Relaxed structures from a DFT study of N on C's site next to Si on C's site in C (Fd-3m)

They can include metastable forms, forms that only their symmetry keeps from distorting, and reference structures, such as a clean host or a free molecule. Many lattices were held, and may come from another functional. Learned potentials proposed many of the starting structures, and made any amorphous part.

A supercell with the defect (214 C, 1 N and 1 Si atoms, charge +1), relaxed in r2SCAN:
216
Lattice="0 0 10.6793 0 -10.6793 0 10.6793 0 0" pbc="T T T"
C 4.008 -10.231 0.446
C 7.555 -10.24 0.445
C 5.781 -8.45 0.445
C 2.25 -8.427 0.445
C 9.351 -8.444 0.445
C 0.448 -6.668 0.447
C 4.01 -6.668 0.444
C 7.561 -6.67 0.445
C 2.228 -4.895 0.444
C 5.778 -4.899 0.444
C 9.342 -4.896 0.446
C 0.444 -3.122 0.443
C 4.006 -3.117 0.444
C 7.538 -3.139 0.445
C 2.233 -1.333 0.443
C 5.779 -1.337 0.447
C 0.542 -10.118 0.541
C 9.229 -1.432 0.542
C 3.124 -9.338 1.339
C 6.671 -9.338 1.335
C 1.34 -7.552 1.34
C 4.895 -7.56 1.336
C 8.449 -7.56 1.335
C 3.117 -5.781 1.336
C 6.671 -5.784 1.336
C 10.234 -5.783 1.336
C 1.335 -4.006 1.335
C 4.892 -4.006 1.336
C 8.448 -4.013 1.339
C 3.117 -2.224 1.335
C 6.663 -2.229 1.34
C 4.894 -0.443 1.336
C 10.246 -9.306 1.372
C 10.222 -2.254 1.365
C 8.417 -0.456 1.372
C 1.365 -0.432 1.364
C 2.246 -10.231 2.245
C 5.782 -10.234 2.227
C 9.343 -10.232 2.236
C 7.564 -8.453 2.225
C 0.446 -8.427 2.249
C 4.009 -8.45 2.227
C 2.228 -6.668 2.228
C 5.784 -6.673 2.225
C 9.345 -6.671 2.227
C 0.445 -4.895 2.227
C 4.004 -4.893 2.225
C 7.561 -4.898 2.227
C 2.224 -3.114 2.224
C 5.779 -3.117 2.227
C 9.342 -3.135 2.245
C 0.444 -1.333 2.233
C 4.006 -1.334 2.227
C 7.538 -1.335 2.25
C 1.339 -9.338 3.124
C 4.896 -9.341 3.116
C 8.452 -9.341 3.119
C 3.116 -7.561 3.116
C 6.673 -7.562 3.115
C 10.236 -7.55 3.127
C 1.336 -5.781 3.116
C 4.894 -5.783 3.115
C 8.452 -5.785 3.116
C 3.114 -4.004 3.114
C 6.672 -4.005 3.116
C 10.232 -4.014 3.125
C 1.335 -2.224 3.117
C 4.892 -2.225 3.116
C 8.448 -2.228 3.124
C 3.125 -0.442 3.125
C 6.661 -0.445 3.127
C 10.234 -0.443 3.12
C 0.447 -10.231 4.007
C 4.01 -10.233 4.009
C 7.56 -10.233 4.007
C 5.784 -8.452 4.004
C 2.228 -8.45 4.008
C 9.344 -8.449 4.007
C 0.445 -6.668 4.009
C 4.005 -6.672 4.005
C 7.563 -6.674 4.004
C 2.226 -4.893 4.003
C 5.783 -4.894 4.005
C 9.344 -4.899 4.009
C 0.445 -3.117 4.006
C 4.004 -3.115 4.003
C 7.561 -3.117 4.008
C 2.228 -1.334 4.006
C 5.778 -1.334 4.009
C 9.342 -1.336 4.007
C 3.116 -9.341 4.895
C 6.672 -9.342 4.894
C 10.234 -9.341 4.893
C 1.337 -7.56 4.895
C 4.894 -7.562 4.894
C 8.452 -7.561 4.894
C 3.115 -5.783 4.894
C 6.673 -5.783 4.894
C 10.234 -5.784 4.895
C 1.336 -4.006 4.892
C 4.894 -4.004 4.894
C 8.452 -4.005 4.896
C 3.117 -2.225 4.892
C 6.671 -2.226 4.895
C 10.234 -2.225 4.893
C 1.336 -0.444 4.893
C 4.895 -0.444 4.895
C 8.452 -0.444 4.893
C 2.227 -10.234 5.782
C 5.781 -10.232 5.781
C 9.343 -10.232 5.779
C 0.445 -8.45 5.781
C 4.005 -8.452 5.784
C 7.561 -8.45 5.78
C 2.226 -6.673 5.784
C 5.783 -6.673 5.783
C 9.343 -6.67 5.781
C 0.445 -4.899 5.778
C 4.005 -4.894 5.783
C 7.563 -4.894 5.784
C 2.228 -3.117 5.778
C 5.784 -3.115 5.784
C 9.345 -3.116 5.782
C 0.448 -1.337 5.779
C 4.01 -1.334 5.778
C 7.561 -1.334 5.781
C 1.335 -9.338 6.671
C 4.894 -9.342 6.672
C 8.451 -9.34 6.663
C 3.115 -7.562 6.673
C 6.672 -7.561 6.672
C 10.235 -7.554 6.665
C 1.337 -5.784 6.671
C 4.894 -5.783 6.673
C 8.452 -5.783 6.672
C 3.116 -4.005 6.672
C 6.673 -4.004 6.673
C 10.236 -4.016 6.661
C 1.34 -2.229 6.662
C 4.895 -2.226 6.671
C 8.449 -2.225 6.671
C 3.127 -0.446 6.661
C 6.665 -0.445 6.664
C 10.234 -0.444 6.665
C 7.545 -10.228 7.544
C 9.339 -8.434 7.544
C 0.446 -3.139 7.537
C 2.25 -1.335 7.537
C 0.446 -10.24 7.554
C 4.008 -10.233 7.56
C 2.226 -8.453 7.563
C 5.781 -8.45 7.56
C 0.445 -6.67 7.561
C 4.005 -6.674 7.563
C 7.561 -6.67 7.56
C 2.228 -4.898 7.56
C 5.784 -4.894 7.563
C 9.344 -4.897 7.56
C 4.009 -3.117 7.56
C 7.564 -3.115 7.563
C 5.781 -1.334 7.56
C 9.351 -1.335 7.554
C 10.232 -9.304 8.415
C 1.335 -7.56 8.449
C 1.339 -4.013 8.448
C 10.246 -2.261 8.417
C 3.124 -2.228 8.448
C 6.671 -2.225 8.449
C 1.372 -0.456 8.417
C 8.415 -0.442 8.415
C 3.119 -9.341 8.452
C 6.664 -9.34 8.45
C 4.894 -7.561 8.452
C 8.451 -7.553 8.45
C 3.116 -5.785 8.452
C 6.672 -5.783 8.452
C 10.234 -5.783 8.452
C 4.896 -4.005 8.452
C 8.452 -4.008 8.452
C 4.894 -0.444 8.452
C 0.543 -1.432 9.229
C 2.237 -10.232 9.342
C 5.779 -10.232 9.342
N 9.251 -10.14 9.25
C 4.008 -8.449 9.343
C 7.545 -8.434 9.339
C 2.227 -6.671 9.344
C 5.781 -6.67 9.342
C 9.343 -6.668 9.342
C 0.446 -4.897 9.342
C 4.009 -4.899 9.343
C 7.56 -4.897 9.343
C 2.246 -3.135 9.341
C 5.782 -3.116 9.344
C 9.343 -3.126 9.342
C 4.007 -1.336 9.342
C 0.446 -8.444 9.35
C 7.555 -1.335 9.35
C 1.372 -9.306 10.246
C 4.894 -9.341 10.234
C 8.415 -9.304 10.232
C 3.127 -7.55 10.236
C 6.665 -7.554 10.235
C 10.234 -7.554 10.234
C 1.336 -5.783 10.234
C 4.895 -5.784 10.234
C 8.452 -5.783 10.234
C 3.125 -4.014 10.232
C 6.661 -4.016 10.236
C 10.234 -4.009 10.233
C 1.365 -2.254 10.222
C 8.417 -2.261 10.246
C 4.894 -2.225 10.234
Si 10.242 -0.453 10.242
C 3.12 -0.443 10.233
C 6.665 -0.444 10.234
